Relaxed structures from a DFT study of the reaction Mg* + BBr3(g) → [1 B in Mg's place, with 1 Br adsorbed]* + MgBr2(g) at a top Mg atom (originally bonded to 5 O) on bare MgO(100)

They can include metastable forms and reference structures, such as a clean host or a free molecule. Learned potentials proposed many of the starting structures, and made any amorphous part.

A slab (BBrMg47O48), relaxed in r2SCAN+rVV10 with the first 32 atoms held:
97
Lattice="11.8655 0 0 0 11.8655 0 0 0 25" pbc="T T F"
O 1.464 1.476 6
O 4.431 1.476 6
O 7.397 1.476 6
O 10.364 1.476 6
Mg 2.948 2.96 6.04
Mg 5.915 2.96 6.04
Mg 8.881 2.96 6.04
Mg 11.847 2.96 6.04
O 1.464 4.442 6
O 4.431 4.442 6
O 7.397 4.442 6
O 10.364 4.442 6
Mg 2.948 5.926 6.04
Mg 5.915 5.926 6.04
Mg 8.881 5.926 6.04
Mg 11.847 5.926 6.04
O 1.464 7.408 6
O 4.431 7.408 6
O 7.397 7.408 6
O 10.364 7.408 6
Mg 2.948 8.892 6.04
Mg 5.915 8.892 6.04
Mg 8.881 8.892 6.04
Mg 11.847 8.892 6.04
O 1.464 10.375 6
O 4.431 10.375 6
O 7.397 10.375 6
O 10.364 10.375 6
Mg 2.948 11.859 6.04
Mg 5.915 11.859 6.04
Mg 8.881 11.859 6.04
Mg 11.847 11.859 6.04
Mg 7.473 1.382 8.04
Mg 7.461 4.525 8.033
O 5.92 0.012 8.113
Mg 1.47 1.475 8.132
Mg 10.369 1.472 8.125
O 2.974 2.961 8.116
O 8.862 2.962 8.09
O 11.847 2.967 8.112
Mg 1.463 4.438 8.135
Mg 10.362 4.413 8.138
O 2.919 5.948 8.1
O 5.919 5.915 8.115
O 8.877 5.929 8.136
O 11.822 5.922 8.125
Mg 1.456 7.411 8.115
Mg 4.413 7.419 8.125
Mg 7.378 7.421 8.137
Mg 10.376 7.42 8.113
O 2.941 8.891 8.11
O 5.921 8.891 8.129
O 8.871 8.883 8.136
O 11.84 8.888 8.114
Mg 1.461 10.373 8.11
Mg 4.422 10.375 8.129
Mg 10.363 10.38 8.131
O 2.929 11.837 8.096
O 8.88 11.846 8.141
O 11.846 11.846 8.105
Mg 4.386 1.438 8.204
Mg 4.377 4.48 8.199
Mg 7.395 10.381 8.158
O 5.98 3.003 8.337
B 6.637 2.979 9.623
O 7.163 1.774 10.015
O 10.398 1.458 10.147
O 7.197 4.166 10.092
Mg 5.816 0.054 10.247
O 4.301 1.355 10.219
O 1.44 1.468 10.225
Mg 0.024 2.936 10.202
O 1.404 4.448 10.233
O 4.288 4.57 10.222
Mg 2.883 5.949 10.22
Mg 5.785 5.886 10.213
Mg 11.846 5.923 10.21
Mg 8.953 5.997 10.194
O 1.444 7.417 10.236
O 4.417 7.44 10.225
O 10.368 7.416 10.237
Mg 2.943 8.897 10.199
Mg 5.887 8.903 10.223
Mg 8.883 8.895 10.216
Mg 11.856 8.894 10.207
O 10.384 10.343 10.246
O 1.455 10.363 10.228
O 4.421 10.351 10.226
Mg 2.901 11.836 10.219
Mg 11.863 11.858 10.194
Mg 3.059 2.952 10.261
O 10.282 4.446 10.277
O 7.393 7.321 10.261
O 7.394 10.414 10.252
Mg 8.983 11.78 10.427
Mg 8.996 2.859 10.467
Br 8.604 1.224 12.708

A slab (BBrMg47O48), relaxed in r2SCAN+rVV10 with the first 32 atoms held:
97
Lattice="11.8655 0 0 0 11.8655 0 0 0 25" pbc="T T F"
O 1.464 1.476 6
O 4.431 1.476 6
O 7.397 1.476 6
O 10.364 1.476 6
Mg 2.948 2.96 6.04
Mg 5.915 2.96 6.04
Mg 8.881 2.96 6.04
Mg 11.847 2.96 6.04
O 1.464 4.442 6
O 4.431 4.442 6
O 7.397 4.442 6
O 10.364 4.442 6
Mg 2.948 5.926 6.04
Mg 5.915 5.926 6.04
Mg 8.881 5.926 6.04
Mg 11.847 5.926 6.04
O 1.464 7.408 6
O 4.431 7.408 6
O 7.397 7.408 6
O 10.364 7.408 6
Mg 2.948 8.892 6.04
Mg 5.915 8.892 6.04
Mg 8.881 8.892 6.04
Mg 11.847 8.892 6.04
O 1.464 10.375 6
O 4.431 10.375 6
O 7.397 10.375 6
O 10.364 10.375 6
Mg 2.948 11.859 6.04
Mg 5.915 11.859 6.04
Mg 8.881 11.859 6.04
Mg 11.847 11.859 6.04
Mg 4.355 1.381 8.041
Mg 4.368 4.526 8.032
O 5.909 0.012 8.113
Mg 1.46 1.471 8.126
Mg 10.358 1.475 8.132
O 2.965 2.962 8.092
O 8.855 2.961 8.115
O 11.848 2.967 8.113
Mg 1.466 4.413 8.138
Mg 10.366 4.438 8.135
O 0.006 5.922 8.125
O 2.951 5.929 8.136
O 5.91 5.915 8.114
O 8.909 5.948 8.099
Mg 1.453 7.42 8.112
Mg 4.451 7.421 8.137
Mg 7.415 7.419 8.125
Mg 10.372 7.412 8.115
O 2.957 8.882 8.135
O 5.907 8.891 8.127
O 8.888 8.891 8.11
O 11.854 8.888 8.113
Mg 1.466 10.38 8.132
Mg 7.406 10.376 8.129
Mg 10.368 10.373 8.11
O 2.947 11.847 8.14
O 8.9 11.837 8.095
O 11.848 11.847 8.106
Mg 7.443 1.438 8.204
Mg 7.452 4.48 8.199
Mg 4.433 10.381 8.158
O 5.85 3.005 8.335
B 5.194 2.98 9.621
O 4.666 1.777 10.012
O 1.432 1.458 10.15
O 4.634 4.167 10.09
Mg 6.011 0.054 10.247
O 7.528 1.356 10.218
O 10.388 1.469 10.225
Mg 11.804 2.938 10.202
O 10.426 4.449 10.233
O 7.542 4.57 10.222
Mg 6.045 5.886 10.212
Mg 8.946 5.948 10.219
Mg 11.849 5.922 10.209
Mg 2.876 5.996 10.193
O 1.461 7.415 10.236
O 7.411 7.44 10.225
O 10.384 7.417 10.236
Mg 2.945 8.894 10.216
Mg 5.941 8.903 10.223
Mg 8.885 8.897 10.198
Mg 11.837 8.893 10.207
O 1.444 10.342 10.246
O 4.435 10.409 10.249
O 7.407 10.351 10.225
O 10.373 10.363 10.228
Mg 8.927 11.836 10.219
Mg 11.829 11.858 10.194
Mg 8.769 2.951 10.26
O 1.549 4.444 10.277
O 4.436 7.32 10.26
Mg 2.834 2.859 10.45
Mg 2.845 11.777 10.434
Br 3.252 1.184 12.707

A slab (BBrMg47O48), relaxed in r2SCAN+rVV10 with the first 32 atoms held:
97
Lattice="11.8655 0 0 0 11.8655 0 0 0 25" pbc="T T F"
O 1.464 1.476 6
O 4.431 1.476 6
O 7.397 1.476 6
O 10.364 1.476 6
Mg 2.948 2.96 6.04
Mg 5.915 2.96 6.04
Mg 8.881 2.96 6.04
Mg 11.847 2.96 6.04
O 1.464 4.442 6
O 4.431 4.442 6
O 7.397 4.442 6
O 10.364 4.442 6
Mg 2.948 5.926 6.04
Mg 5.915 5.926 6.04
Mg 8.881 5.926 6.04
Mg 11.847 5.926 6.04
O 1.464 7.408 6
O 4.431 7.408 6
O 7.397 7.408 6
O 10.364 7.408 6
Mg 2.948 8.892 6.04
Mg 5.915 8.892 6.04
Mg 8.881 8.892 6.04
Mg 11.847 8.892 6.04
O 1.464 10.375 6
O 4.431 10.375 6
O 7.397 10.375 6
O 10.364 10.375 6
Mg 2.948 11.859 6.04
Mg 5.915 11.859 6.04
Mg 8.881 11.859 6.04
Mg 11.847 11.859 6.04
Mg 7.395 1.471 8.042
O 5.956 2.942 7.97
Mg 4.498 1.543 8.122
Mg 10.386 1.476 8.11
O 8.881 2.953 8.134
O 11.835 2.971 8.128
Mg 7.333 4.374 8.096
Mg 10.356 4.441 8.118
O 11.814 5.933 8.128
O 2.911 5.959 8.104
Mg 1.455 7.42 8.108
Mg 4.41 7.406 8.131
Mg 7.369 7.375 8.143
Mg 10.37 7.423 8.105
O 2.939 8.914 8.121
O 5.92 8.885 8.14
O 8.867 8.876 8.137
O 11.836 8.898 8.111
Mg 1.473 10.395 8.128
Mg 4.417 10.406 8.144
Mg 7.386 10.364 8.121
Mg 10.371 10.373 8.11
O 5.929 11.861 8.148
O 8.876 11.856 8.125
O 11.844 11.856 8.117
O 2.987 0.029 8.186
Mg 1.515 1.49 8.156
O 2.98 2.954 8.173
Mg 1.483 4.437 8.15
Mg 4.434 4.41 8.208
O 5.917 5.898 8.169
O 8.843 5.895 8.168
Mg 11.841 0.004 10.198
O 1.456 1.477 10.187
O 7.433 1.48 10.208
O 10.356 1.469 10.242
O 5.137 1.955 10.229
B 6.4 2.523 10.236
Mg 0.03 2.948 10.213
Mg 8.947 2.928 10.195
Mg 11.845 5.938 10.207
Mg 2.857 5.988 10.21
Mg 8.985 6.052 10.199
O 1.43 7.436 10.231
O 10.374 7.449 10.242
O 4.407 7.481 10.24
Mg 2.934 8.904 10.203
Mg 5.884 8.88 10.219
Mg 8.881 8.909 10.21
Mg 11.844 8.905 10.201
O 1.419 10.351 10.242
O 4.42 10.431 10.238
O 10.355 10.377 10.23
Mg 5.907 11.823 10.25
Mg 8.92 11.819 10.181
O 6.994 3.806 10.308
O 1.378 4.467 10.259
O 10.252 4.474 10.269
O 4.229 4.637 10.256
Mg 5.746 5.859 10.258
O 7.389 7.291 10.29
O 7.401 10.368 10.261
Mg 3.071 3.042 10.415
Mg 2.803 11.777 10.429
Br 3.411 1.05 12.657
